Relaxed structures: P63/mmc MnAs(10-10) on Fm-3m TbTe(100)

5 cells of MnAs(10-10) on 6 of TbTe(100), with [2-423] along [01-3]; the film is strained by +4.0% and +2.5% in the plane and −3.6% along its normal. The learned potential PET-MAD placed the film on the substrate, for up to three pairs of terminations. DFT then relaxed up to 6 Å on each side of the interface, with the rest of the substrate held and the rest of the film rigid, and the same atoms of each slab alone.

The interface (40 As, 40 Mn, 24 Tb and 24 Te atoms), relaxed in r2SCAN+rVV10:
128
Lattice="4.3454 8.6907 0 -8.6907 8.6907 0 0 0 38.4" pbc="T T F"
Te 0.015 4.304 7.155
Te -4.33 8.649 7.155
Te 0.015 8.649 7.155
Te -4.33 12.995 7.155
Te 0.015 12.995 7.155
Te -4.33 17.34 7.155
Tb -2.158 6.477 7.782
Tb 2.187 6.477 7.782
Tb -6.503 10.823 7.782
Tb -2.158 10.823 7.782
Tb 2.187 10.823 7.782
Tb -2.158 15.168 7.782
Tb 0.017 4.3 10.264
Tb -4.329 8.646 10.264
Tb 0.017 8.646 10.264
Tb -4.329 12.991 10.264
Tb 0.017 12.991 10.264
Tb -4.328 17.336 10.264
Te -2.155 6.476 10.72
Te 2.191 6.476 10.72
Te -6.5 10.821 10.72
Te -2.155 10.821 10.72
Te 2.191 10.821 10.72
Te -2.155 15.166 10.72
Te -0.019 8.66 13.534
Te -4.362 13.013 13.539
Te 0.04 12.982 13.541
Te -4.305 17.336 13.535
Te 0.01 4.307 13.676
Te -4.334 8.653 13.666
Tb -2.171 10.858 13.711
Tb -2.152 15.142 13.706
Tb -2.186 6.483 13.829
Tb 2.177 6.524 13.802
Tb -6.485 10.824 13.827
Tb 2.188 10.781 13.802
Te -2.127 10.981 16.645
Te -2.228 15.015 16.636
Te 1.86 6.757 16.764
Te 2.475 10.539 16.766
Te -2.265 6.455 16.921
Te -6.433 10.838 16.921
Tb -0.004 4.302 17.07
Tb -4.357 8.639 17.521
Tb -0.14 9.008 17.894
Tb -4.223 16.972 17.898
Tb -4.765 5.036 18.786
Tb -3.969 12.237 18.79
As -6.045 7.787 19.736
As -2.684 9.493 19.737
As 0.668 11.206 19.734
As -5.051 14.763 19.731
As -0.021 4.294 19.794
Mn -1.122 2.083 20.736
Mn 1.082 6.504 20.736
Mn -2.351 4.713 20.879
Mn -3.703 7.35 20.89
Mn -5.03 9.927 20.893
Mn -1.586 11.641 20.937
Mn -6.384 12.562 20.88
Mn -2.8 14.327 20.935
Mn -0.251 9.109 20.992
Mn -4.141 16.856 20.994
As -4.778 5.139 21.806
As -1.314 6.916 21.778
As 2.149 8.638 21.786
As -7.421 10.358 21.778
As -3.956 12.139 21.807
As -1.741 3.378 22.98
As 1.693 5.206 22.98
As -4.369 8.636 23.009
As -0.906 10.389 23.049
As -3.488 15.575 23.049
Mn 0.65 2.991 23.946
Mn -0.699 5.592 23.948
Mn -5.438 6.458 23.959
Mn 2.792 7.35 23.961
Mn -1.972 8.194 23.963
Mn -6.767 9.079 23.963
Mn 1.504 9.924 23.962
Mn -3.303 10.816 23.959
Mn 0.219 12.555 23.958
Mn -4.613 13.41 23.959
As -0.459 0.815 25.027
As -3.066 6.029 25.027
As 0.41 7.768 25.027
As -5.674 11.244 25.027
As -2.197 12.982 25.027
As -0.025 4.291 26.067
As -6.108 7.768 26.067
As -2.632 9.506 26.067
As 0.844 11.244 26.067
As -5.239 14.72 26.067
Mn -1.111 2.119 27.106
Mn -2.415 4.726 27.106
Mn 1.062 6.464 27.106
Mn -3.718 7.333 27.106
Mn -0.242 9.071 27.106
Mn -5.022 9.94 27.106
Mn -1.546 11.678 27.106
Mn -6.325 12.548 27.106
Mn -2.849 14.286 27.106
Mn -4.153 16.893 27.106
As -4.805 5.16 28.146
As -1.328 6.899 28.146
As 2.148 8.637 28.146
As -7.412 10.375 28.146
As -3.935 12.113 28.146
As -1.763 3.422 29.185
As 1.714 5.16 29.185
As -4.37 8.637 29.185
As -0.894 10.375 29.185
As -3.501 15.589 29.185
Mn 0.627 2.988 30.225
Mn -0.676 5.595 30.225
Mn -5.456 6.464 30.225
Mn 2.8 7.333 30.225
Mn -1.98 8.202 30.225
Mn -6.76 9.071 30.225
Mn 1.496 9.94 30.225
Mn -3.284 10.809 30.225
Mn 0.193 12.548 30.225
Mn -4.587 13.417 30.225
As -0.459 0.815 31.264
As -3.066 6.029 31.264
As 0.41 7.768 31.264
As -5.674 11.244 31.264
As -2.197 12.982 31.264

The strained slab of P63/mmc MnAs(10-10) alone (40 As and 40 Mn atoms), relaxed in r2SCAN+rVV10:
80
Lattice="4.3454 8.6907 0 -8.6907 8.6907 0 0 0 25.6" pbc="T T F"
As -0.027 4.294 7.064
As -6.11 7.77 7.064
As -2.634 9.508 7.064
As 0.842 11.246 7.064
As -5.241 14.723 7.064
Mn -1.144 2.185 8.102
Mn -2.385 4.664 8.101
Mn 1.091 6.402 8.101
Mn -3.752 7.4 8.102
Mn -0.275 9.138 8.102
Mn -4.993 9.879 8.101
Mn -1.516 11.617 8.101
Mn -6.359 12.614 8.102
Mn -2.883 14.352 8.102
Mn -4.124 16.831 8.101
As -4.807 5.163 8.948
As -1.33 6.901 8.948
As 2.146 8.639 8.948
As -7.414 10.377 8.948
As -3.938 12.115 8.948
As -1.765 3.425 10.259
As 1.711 5.163 10.259
As -4.373 8.639 10.259
As -0.896 10.377 10.259
As -3.504 15.592 10.259
Mn 0.633 2.974 11.195
Mn -0.688 5.613 11.195
Mn -5.45 6.45 11.195
Mn 2.788 7.351 11.195
Mn -1.974 8.189 11.195
Mn -6.771 9.089 11.195
Mn 1.502 9.927 11.195
Mn -3.295 10.827 11.195
Mn 0.181 12.566 11.195
Mn -4.581 13.403 11.195
As -0.462 0.817 12.28
As -3.069 6.032 12.28
As 0.407 7.77 12.28
As -5.676 11.246 12.28
As -2.2 12.984 12.28
As -0.027 4.294 13.32
As -6.111 7.77 13.32
As -2.635 9.508 13.32
As 0.842 11.246 13.32
As -5.242 14.722 13.32
Mn -1.114 2.121 14.359
Mn -2.417 4.728 14.359
Mn 1.059 6.466 14.359
Mn -3.721 7.335 14.359
Mn -0.245 9.073 14.359
Mn -5.024 9.943 14.359
Mn -1.548 11.681 14.359
Mn -6.328 12.55 14.359
Mn -2.852 14.288 14.359
Mn -4.155 16.895 14.359
As -4.807 5.163 15.399
As -1.331 6.901 15.399
As 2.145 8.639 15.399
As -7.414 10.377 15.399
As -3.938 12.115 15.399
As -1.766 3.424 16.438
As 1.711 5.163 16.438
As -4.373 8.639 16.438
As -0.896 10.377 16.438
As -3.504 15.591 16.438
Mn 0.624 2.99 17.478
Mn -0.679 5.597 17.478
Mn -5.459 6.466 17.478
Mn 2.797 7.335 17.478
Mn -1.983 8.204 17.478
Mn -6.763 9.073 17.478
Mn 1.494 9.943 17.478
Mn -3.286 10.812 17.478
Mn 0.19 12.55 17.478
Mn -4.59 13.419 17.478
As -0.462 0.817 18.517
As -3.069 6.032 18.517
As 0.407 7.77 18.517
As -5.676 11.246 18.517
As -2.2 12.984 18.517
